Relaxed structures from a DFT study of a free-standing 1.09 nm thick (110) film of Ir (Fm-3m); 8 atomic layers, with 9.5 Cl atoms/nm² adsorbed in an ordered layer on the top face

They can include metastable forms, forms that only their symmetry keeps from distorting, and reference structures, such as a clean host or a free molecule. Many lattices were held, and may come from another functional.

A film (1 Cl and 8 Ir atoms), relaxed in PBEsol:
9
Lattice="2.724 0 0 0 3.8524 0 0 0 24.5" pbc="T T F"
Ir 1.377 2.064 7.59
Ir 0.015 0.139 8.739
Ir 1.376 2.068 10.196
Ir 0.014 0.142 11.514
Ir 1.377 2.068 12.842
Ir 0.016 0.143 14.241
Ir 1.378 2.071 15.607
Ir 0.016 0.142 16.857
Cl 0.015 0.213 19.087

A film (1 Cl and 8 Ir atoms), relaxed in PBEsol:
9
Lattice="2.724 0 0 0 3.8524 0 0 0 24.5" pbc="T T F"
Ir 1.402 2.105 7.556
Ir 0.04 0.179 8.718
Ir 1.403 2.108 10.156
Ir 0.04 0.181 11.49
Ir 1.403 2.107 12.798
Ir 0.041 0.182 14.187
Ir 1.402 2.111 15.533
Ir 0.04 0.184 16.817
Cl 1.402 0.213 18.778

A film (1 Cl and 8 Ir atoms), relaxed in r2SCAN:
9
Lattice="2.724 0 0 0 3.8524 0 0 0 24.5" pbc="T T F"
Ir 1.377 1.934 7.59
Ir 0.015 0.008 8.742
Ir 1.377 1.934 10.216
Ir 0.015 0.008 11.546
Ir 1.377 1.934 12.879
Ir 0.015 0.008 14.294
Ir 1.377 1.934 15.674
Ir 0.015 0.008 16.93
Cl 0.015 0.008 19.173

A film (1 Cl and 8 Ir atoms, net moment 0.7 μB), relaxed in r2SCAN:
9
Lattice="2.724 0 0 0 3.8524 0 0 0 24.5" pbc="T T F"
Ir 1.377 1.934 7.589
Ir 0.015 0.008 8.74
Ir 1.377 1.934 10.218
Ir 0.015 0.008 11.546
Ir 1.377 1.934 12.879
Ir 0.015 0.008 14.295
Ir 1.377 1.934 15.674
Ir 0.015 0.008 16.929
Cl 0.015 0.008 19.172

A film (1 Cl and 8 Ir atoms), relaxed in PBEsol:
9
Lattice="2.724 0 0 0 3.8524 0 0 0 24.5" pbc="T T F"
Ir 1.478 1.933 7.585
Ir 0.116 0.007 8.747
Ir 1.478 1.933 10.184
Ir 0.116 0.007 11.515
Ir 1.478 1.933 12.819
Ir 0.116 0.007 14.197
Ir 1.478 1.933 15.534
Ir 0.116 0.007 16.866
Cl 0.116 1.933 18.395

A film (1 Cl and 8 Ir atoms), relaxed in r2SCAN:
9
Lattice="2.724 0 0 0 3.8524 0 0 0 24.5" pbc="T T F"
Ir 1.478 1.933 7.54
Ir 0.116 0.007 8.709
Ir 1.478 1.933 10.157
Ir 0.116 0.007 11.504
Ir 1.478 1.933 12.812
Ir 0.116 0.007 14.204
Ir 1.478 1.933 15.554
Ir 0.116 0.007 16.89
Cl 0.116 1.933 18.473
